Relaxed surfaces of YAl3Ge3 (R-3)

Miller indices refer to the conventional cell with roughly a = 7.2 Å, c = 20.5 Å. A slab's termination, or an adsorbate's site, needn't be the most stable one. Unless it was free, the lattice is the bulk crystal's, which may come from another functional.

A (11-23) slab (24 Al, 24 Ge and 8 Y atoms), relaxed in r2SCAN:
56
Lattice="8.0216 0 0 3.2117 12.0109 0 0 0 26.7785" pbc="T T F"
Al 6.177 11.257 7.961
Al 3.992 3.179 8.051
Al 5.181 7.215 8.078
Ge 3.356 5.551 8.228
Ge 2.176 1.571 8.27
Ge 4.4 9.557 8.3
Ge 8.427 10.598 8.523
Ge 6.268 2.585 8.736
Y 7.756 0.068 8.77
Ge 7.44 6.601 8.761
Y 9.958 8.059 8.755
Al 4.565 0.856 9.603
Al 5.706 4.912 9.583
Al 6.815 8.954 9.622
Al 1.934 1.633 10.821
Al 3.031 5.612 10.764
Al 4.05 9.629 10.872
Ge 1.235 3.968 11.459
Ge 2.294 7.955 11.56
Ge 3.352 11.953 11.563
Y 6.675 2.504 11.757
Y 7.734 6.492 11.763
Ge 4.144 0.997 12.09
Ge 5.216 5.026 12.099
Ge 6.282 9.089 12.075
Al 3.439 3.359 12.739
Al 4.547 7.343 12.743
Al 5.595 11.395 12.816
Al 7.779 0.076 14.04
Al 8.835 4.051 13.962
Al 9.883 8.103 14.035
Ge 7.074 2.438 14.688
Ge 8.148 6.357 14.703
Ge 9.214 10.42 14.679
Y 4.543 0.932 15.022
Y 6.696 8.954 15.015
Ge 3.056 3.493 15.216
Ge 4.114 7.491 15.219
Ge 5.173 11.478 15.319
Al 2.359 5.817 15.906
Al 1.263 1.802 15.957
Al 3.377 9.834 16.015
Al 6.653 2.579 17.176
Al 7.615 6.492 17.157
Al 8.724 10.534 17.196
Ge 4.951 0.85 18.042
Y 3.462 3.367 18.008
Y 4.472 7.387 18.024
Ge 6.989 8.845 18.018
Ge 6.003 4.848 18.255
Ge 1.02 1.864 18.509
Ge 2.009 5.889 18.478
Ge 3.053 9.896 18.55
Al 7.226 0.257 18.728
Al 9.249 8.231 18.7
Al 8.253 4.189 18.817

A (0001) slab (12 Al, 12 Ge and 4 Y atoms), relaxed in r2SCAN:
28
Lattice="7.1782 0 0 -3.5891 6.2165 0 0 0 29.0181" pbc="T T F"
Y 0 0 8.103
Ge 2.459 0.02 9.291
Ge 5.931 2.119 9.291
Ge 2.377 4.077 9.291
Al 1.168 2.065 10.16
Al -2.384 4.173 10.16
Al 1.217 6.195 10.16
Al -1.184 2.062 11.965
Al 2.395 4.16 11.965
Al -1.211 6.211 11.965
Ge 4.761 0.023 12.793
Ge 1.229 2.081 12.793
Ge 4.777 4.112 12.793
Y 0 0 14.479
Y 0 4.144 14.539
Ge 2.401 0.033 16.225
Ge 5.949 2.063 16.225
Ge 2.417 4.121 16.225
Al 1.184 2.082 17.054
Al -2.378 4.15 17.054
Al 1.194 6.201 17.054
Al -1.168 2.079 18.858
Al 2.373 4.166 18.858
Al -1.205 6.188 18.858
Ge 4.801 0.067 19.727
Ge 1.247 2.025 19.727
Ge 4.719 4.124 19.727
Y 0 4.144 20.915

A (10-11) slab (12 Al, 12 Ge and 4 Y atoms), relaxed in r2SCAN:
28
Lattice="7.1782 0 0 -3.5891 7.1739 0 0 0 26.2323" pbc="T T F"
Ge 1.222 0.931 7.555
Al 6.096 0.217 8.186
Ge 2.303 4.921 8.483
Al -2.542 5.845 8.563
Y 0.079 3.099 9.201
Ge 4.716 1.633 9.638
Al 2.338 0.812 9.855
Al 1.237 6.238 10.42
Ge -1.135 5.44 10.619
Y 3.594 3.907 11.084
Ge 1.2 2.216 11.677
Al 5.989 1.452 11.857
Al -2.371 6.859 12.341
Ge 2.384 6.128 12.648
Ge 4.794 2.841 13.584
Al 2.371 2.111 13.892
Al 4.778 0.343 14.375
Ge -1.2 6.753 14.556
Y 3.585 5.062 15.149
Ge 1.135 3.53 15.613
Al -1.237 2.732 15.812
Al 1.251 0.984 16.377
Ge 6.051 0.163 16.595
Y -0.079 5.87 17.031
Al 2.542 3.125 17.669
Ge 4.875 4.048 17.749
Al 4.672 1.579 18.046
Ge 2.367 0.864 18.678

A (11-26) slab (30 Al, 30 Ge and 10 Y atoms), relaxed in r2SCAN:
70
Lattice="10.7644 0 0 -4.7867 11.4745 0 0 0 27.6931" pbc="T T F"
Y 0.494 4.675 7.882
Ge 2.96 3.446 7.973
Ge 1.245 7.291 7.988
Ge -0.401 11.079 7.954
Al 1.629 9.726 8.088
Al 4.937 1.961 8.189
Al 3.318 5.918 8.275
Ge 3.585 10.436 9.341
Ge 6.778 2.805 9.601
Ge 5.198 6.654 9.643
Al 6.207 0.28 9.976
Al 4.714 4.194 10.034
Al 3.044 8.048 10.044
Al -1.362 10.625 10.236
Y 9.286 1.552 10.298
Al 1.871 3.012 10.262
Al 0.146 6.836 10.268
Y 6.189 9.317 10.295
Ge 1.286 0.551 10.479
Ge -0.345 4.325 10.494
Ge -1.933 8.169 10.462
Ge 3.463 3.672 12.211
Ge 1.813 7.541 12.174
Ge 0.321 11.31 12.209
Al 2.996 1.2 12.388
Al 1.388 5.059 12.394
Al -0.31 8.899 12.423
Y 6.152 2.56 12.597
Y 4.546 6.375 12.595
Al -2.923 7.738 12.742
Al 0.199 0.071 12.769
Al -1.437 3.94 12.757
Ge 7.258 5.294 12.971
Ge 8.86 1.438 13.087
Ge 5.672 9.1 13.09
Ge 1.882 0.798 14.606
Ge 0.283 4.61 14.603
Ge -1.303 8.416 14.723
Al -0.221 2.165 14.924
Al -3.372 9.771 14.936
Al -1.886 5.973 14.951
Y 1.41 7.335 15.098
Y -0.197 11.15 15.097
Al 7.746 1.036 15.305
Al 6.265 4.812 15.27
Al 4.567 8.652 15.299
Ge 5.635 2.4 15.484
Ge 4.142 6.17 15.519
Ge 2.492 10.039 15.482
Ge 9.456 1.685 17.214
Ge 7.888 5.541 17.231
Ge 6.3 9.385 17.199
Y 1.456 0.683 17.395
Y -0.234 4.393 17.398
Al 5.809 6.875 17.425
Al 4.084 10.699 17.431
Al 7.317 3.086 17.457
Al 2.912 5.662 17.649
Al 4.535 1.955 17.717
Al 1.241 9.516 17.659
Ge 0.757 7.057 18.05
Ge -0.823 10.906 18.092
Ge 2.37 3.275 18.352
Al 2.637 7.792 19.418
Al 5.805 0.275 19.504
Al 4.326 3.985 19.606
Ge 6.356 2.632 19.739
Ge 4.71 6.419 19.706
Ge 2.996 10.265 19.72
Y 5.461 9.035 19.811
